Relaxed structures: P3221 SiO2(01-11) on P3121 GeO2(10-11)

1 cell of SiO2(01-11) on 1 of GeO2(10-11), with [2-1-10] along [1-210]; the film is strained by +3.5% and +1.1% in the plane and −0.6% along its normal. The learned potential PET-MAD placed the film on the substrate, for up to three pairs of terminations. DFT then relaxed up to 6 Å on each side of the interface, with the rest of the substrate held and the rest of the film rigid, and the same atoms of each slab alone.

The interface (18 Ge, 72 O and 18 Si atoms), relaxed in r2SCAN+rVV10:
108
Lattice="4.9275 0 0 -2.4637 7.081 0 0 0 53.76" pbc="T T F"
O 1.524 1.927 7.183
O -0.445 4.033 7.892
Ge 0.605 2.662 8.333
O 2.32 5.785 8.478
Ge -1.002 5.257 8.93
O -0.179 6.808 9.027
O -0.537 1.62 9.338
Ge 1.492 7.062 9.281
O 1.402 3.348 9.819
O -1.032 4.797 10.639
O 1.804 6.716 11.235
Ge 1.156 2.746 11.411
O 2.004 1.218 11.711
Ge 2.807 5.279 11.874
O -0.425 2.464 12.098
Ge 3.618 1 12.3
O 1.726 4.053 12.444
O -1.168 5.784 13.231
O 3.76 0.464 13.942
O 1.726 2.195 14.729
Ge -1.364 5.299 14.903
O -0.559 3.769 15.193
Ge 2.727 0.869 15.289
O 1.905 5.05 15.385
Ge 1.1 3.521 15.674
O -0.737 6.625 15.849
O 3.76 1.275 16.636
O 1.296 3.035 17.347
O -0.737 4.766 18.134
Ge 3.564 0.789 18.309
O 1.905 6.341 18.598
Ge 0.264 3.441 18.694
O 1.905 0.541 18.79
Ge -1.364 6.092 19.08
O 4.19 2.115 19.254
O 1.296 3.846 20.041
O -1.168 5.607 20.753
O 4.204 0.263 21.576
Ge 1.117 3.363 21.713
O 1.925 1.843 22.034
Ge 2.742 6.012 22.107
O -0.536 3.115 22.207
Ge 3.582 1.594 22.513
O 1.748 4.683 22.662
O -1.139 6.407 23.447
O 3.782 1.132 24.189
O 1.757 2.829 25.071
Ge -1.334 5.937 25.117
O -0.536 4.415 25.454
Ge 2.773 1.494 25.561
O 1.934 5.699 25.593
Ge 1.123 4.191 25.943
O 1.774 0.157 26.079
O 3.813 1.844 26.903
O 1.247 3.86 27.648
Si 3.867 1.473 28.482
O -0.033 0.247 28.725
O -0.611 5.465 28.661
Si 0.303 4.149 28.931
O 2.437 0.996 29.046
O -0.601 2.833 29.243
Si -1.069 6.874 29.32
O 1.269 4.418 30.196
O -1.184 6.637 30.919
Si 1.417 4.155 31.781
O 4.35 1.101 31.965
O 2.469 2.954 32.028
Si -2.125 6.864 32.206
O 0.008 3.696 32.414
O 1.89 5.545 32.468
Si 3.883 2.494 32.645
O 1.283 0.01 33.495
O 3.747 2.234 34.235
Si -1.074 6.839 35.088
O 1.882 3.793 35.263
O -0.053 5.612 35.361
Si 2.795 2.47 35.516
O 2.411 6.407 35.67
O 1.883 1.145 35.769
Si 1.389 5.181 35.944
O 3.747 2.706 36.797
O 1.283 4.93 37.537
Si 3.853 2.454 38.39
O -0.581 6.489 38.565
O -0.053 1.227 38.663
Si 0.332 5.166 38.818
O 2.411 2.023 38.972
O -0.58 3.842 39.071
Si 1.389 0.796 39.246
O 1.283 5.402 40.099
O 1.283 0.545 40.839
O -0.674 2.041 41.71
Si 1.446 5.089 41.671
O 2.556 3.97 41.826
Si 0.342 0.855 42.09
O 0.054 4.619 42.29
Si -1.027 3.418 42.525
O 1.947 6.496 42.596
O 1.302 1.318 43.261
O 3.769 3.056 44.058
O 1.848 4.675 44.618
Si 1.636 6.23 44.55
O 0.162 6.758 44.724
Si 1.56 0.899 44.818
O 0.178 0.165 45.244
Si 2.879 3.546 45.393
O 1.963 2.18 45.653
O -1.269 4.163 46.558

The strained slab of P3221 SiO2(01-11) alone (36 O and 18 Si atoms), relaxed in r2SCAN+rVV10:
54
Lattice="4.9275 0 0 -2.4637 7.081 0 0 0 32" pbc="T T F"
O -0.282 2.916 6.674
O 2.491 0.991 7.437
Si 3.92 1.732 7.625
O -0.798 5.467 7.559
O -0.018 0.46 7.71
Si -0.246 3.992 7.955
Si -1.01 7 8.095
O 3.772 2.889 8.809
O 1.103 4.19 8.849
O -0.963 6.937 9.71
Si 1.357 4.165 10.48
O 4.378 1.182 10.754
O 1.956 5.616 10.898
Si -2.058 6.965 10.921
O 2.35 2.989 10.959
O -0.068 3.835 11.19
Si 3.847 2.572 11.419
O 1.281 0.012 12.264
O 3.744 2.236 13.004
Si -1.076 6.841 13.857
O 1.88 3.795 14.032
O -0.055 5.614 14.13
Si 2.793 2.472 14.285
O 2.409 6.41 14.439
O 1.881 1.148 14.538
Si 1.387 5.183 14.713
O 3.745 2.708 15.566
O 1.281 4.932 16.306
Si 3.851 2.457 17.159
O -0.583 6.491 17.334
O -0.055 1.23 17.432
Si 0.33 5.168 17.587
O 2.409 2.025 17.741
O -0.582 3.844 17.84
Si 1.387 0.798 18.015
O 1.281 5.405 18.867
O 1.281 0.548 19.608
Si 1.444 5.092 20.439
O -0.676 2.043 20.479
O 2.554 3.973 20.595
Si 0.34 0.858 20.859
O 0.052 4.622 21.058
Si -1.029 3.421 21.294
O 1.945 6.498 21.364
O 1.3 1.321 22.03
O 3.767 3.058 22.827
Si 1.634 6.232 23.319
O 1.846 4.677 23.387
O 0.16 6.761 23.492
Si 1.558 0.901 23.587
O 0.176 0.168 24.012
Si 2.877 3.549 24.162
O 1.961 2.183 24.421
O -1.271 4.165 25.327
